Relaxed surfaces of Fe3Co4Ge (P4/mmm)

Miller indices refer to the conventional cell with roughly a = 4.0 Å, c = 5.7 Å. A slab's termination, or an adsorbate's site, needn't be the most stable one. Unless it was free, the lattice is the bulk crystal's, which may come from another functional.

A (100) slab (12 Co, 9 Fe and 3 Ge atoms, net moment 46.3 μB), relaxed in r2SCAN with the first 8 atoms held:
24
Lattice="4.0286 0 0 0 5.6914 0 0 0 24.2116" pbc="T T F"
Fe 0 0 11.099
Co 2.014 1.399 11.099
Fe 0 2.846 11.099
Co 2.014 4.293 11.099
Fe 2.014 0 13.113
Co 0 1.399 13.113
Ge 2.014 2.846 13.113
Co 0 4.293 13.113
Fe 0 0 7.058
Fe 0 2.846 7.079
Co 2.014 1.399 7.156
Co 2.014 4.293 7.156
Fe 2.014 0 9.071
Co 0 1.396 9.095
Ge 2.014 2.846 9.094
Co 0 4.295 9.095
Co 2.014 1.401 15.12
Fe 0 2.846 15.124
Co 2.014 4.291 15.12
Fe 0 0 15.151
Co 0 1.424 17.045
Co 0 4.268 17.045
Fe 2.014 0 17.095
Ge 2.014 2.846 17.266

A (112) slab (24 Co, 18 Fe and 6 Ge atoms, net moment 92.6 μB), relaxed in r2SCAN:
48
Lattice="5.6974 0 0 0 8.053 0 0 0 24.2405" pbc="T T F"
Ge 2.849 1.998 6.964
Fe 0 1.997 7.12
Fe 0 6.034 7.108
Fe 2.849 6.037 7.104
Co 1.424 4.034 7.178
Co 4.274 4.034 7.178
Co 1.452 8.018 7.185
Co 4.245 8.018 7.185
Co 1.43 2.021 9.13
Co 4.267 2.021 9.13
Fe 0 4.017 9.077
Fe 2.849 4.013 9.097
Co 1.421 6.012 9.099
Co 4.276 6.012 9.099
Ge 0 8.046 9.109
Fe 2.849 8.047 9.106
Co 1.419 0.005 11.142
Co 4.278 0.005 11.142
Fe 0 2.009 11.11
Fe 2.849 2.004 11.109
Co 1.422 4.002 11.105
Co 4.275 4.002 11.105
Fe 0 6.026 11.113
Ge 2.849 6.032 11.113
Co 1.429 1.993 13.098
Co 4.268 1.993 13.098
Ge 0 4.02 13.127
Fe 2.849 4.025 13.127
Co 1.427 6.05 13.136
Co 4.271 6.05 13.136
Fe 0 8.047 13.131
Fe 2.849 8.042 13.131
Fe 0 2.004 15.135
Ge 2.849 2.006 15.131
Co 1.427 4.04 15.141
Co 4.27 4.04 15.141
Fe 0 6.038 15.143
Co 1.418 8.03 15.111
Co 4.279 8.03 15.111
Fe 2.849 6.034 15.163
Fe 2.849 0.001 17.121
Co 1.397 2.033 17.055
Co 4.301 2.033 17.055
Fe 0 4.014 17.136
Fe 2.849 4.017 17.133
Co 1.425 6.018 17.063
Co 4.272 6.018 17.063
Ge 0 0 17.276

A (001) slab (8 Co, 6 Fe and 2 Ge atoms, net moment 31.6 μB), relaxed in r2SCAN with the first 8 atoms held:
16
Lattice="4.0286 0 0 0 4.0286 0 0 0 24.0757" pbc="T T F"
Fe 0 0 9.916
Fe 2.014 2.014 9.916
Co 2.014 0 11.314
Co 0 2.014 11.314
Fe 0 0 12.761
Ge 2.014 2.014 12.761
Co 2.014 0 14.208
Co 0 2.014 14.208
Ge 2.014 2.014 7.019
Fe 0 0 7.153
Co 2.014 0 8.504
Co 0 2.014 8.504
Fe 0 0 15.675
Fe 2.014 2.014 15.663
Co 2.014 0 16.941
Co 0 2.014 16.941

A (113) slab (28 Co, 21 Fe and 7 Ge atoms, net moment 109 μB), relaxed in r2SCAN with the first 20 atoms held:
56
Lattice="5.6974 0 0 2.8487 10.2677 0 0 0 24.7782" pbc="T T F"
Co 4.273 9.091 10.643
Co 7.122 9.091 10.643
Fe 2.849 0.784 11.018
Fe 5.697 0.784 11.018
Co 1.424 2.744 11.392
Co 4.273 2.744 11.392
Ge 2.849 4.732 11.807
Fe 5.697 4.732 11.807
Co 4.273 6.72 12.222
Co 7.122 6.72 12.222
Fe 2.849 8.68 12.597
Fe 5.697 8.68 12.597
Co 1.424 0.373 12.971
Co 4.273 0.373 12.971
Fe 2.849 2.361 13.386
Ge 5.697 2.361 13.386
Co 1.424 4.349 13.801
Co 4.273 4.349 13.801
Fe 2.849 6.309 14.176
Fe 5.697 6.309 14.176
Ge 2.849 1.643 7.105
Fe 5.697 1.618 7.192
Co 1.411 3.567 7.582
Co 4.285 3.567 7.581
Fe 2.848 5.531 7.844
Fe 5.697 5.53 7.885
Co 4.261 7.442 8.351
Co 7.132 7.442 8.352
Ge 2.849 9.42 8.532
Fe 5.697 9.479 8.594
Co 1.414 1.165 9.082
Co 4.283 1.165 9.081
Fe 2.848 3.153 9.445
Fe 5.697 3.156 9.439
Co 1.425 5.113 9.829
Co 4.272 5.113 9.828
Fe 2.849 7.095 10.233
Ge 5.697 7.108 10.246
Co 4.267 8.272 14.54
Co 7.128 8.272 14.54
Fe 2.849 10.262 14.963
Ge 5.697 10.256 14.962
Co 1.426 1.979 15.339
Co 4.271 1.979 15.339
Fe 2.849 3.961 15.785
Fe 5.698 3.975 15.785
Co 4.279 5.911 16.096
Co 7.116 5.91 16.096
Fe 5.698 7.919 16.489
Ge 2.848 7.883 16.643
Co 4.24 9.92 16.87
Co 7.155 9.92 16.87
Fe 2.849 1.578 17.256
Fe 5.698 1.603 17.285
Co 1.436 3.513 17.6
Co 4.262 3.513 17.6
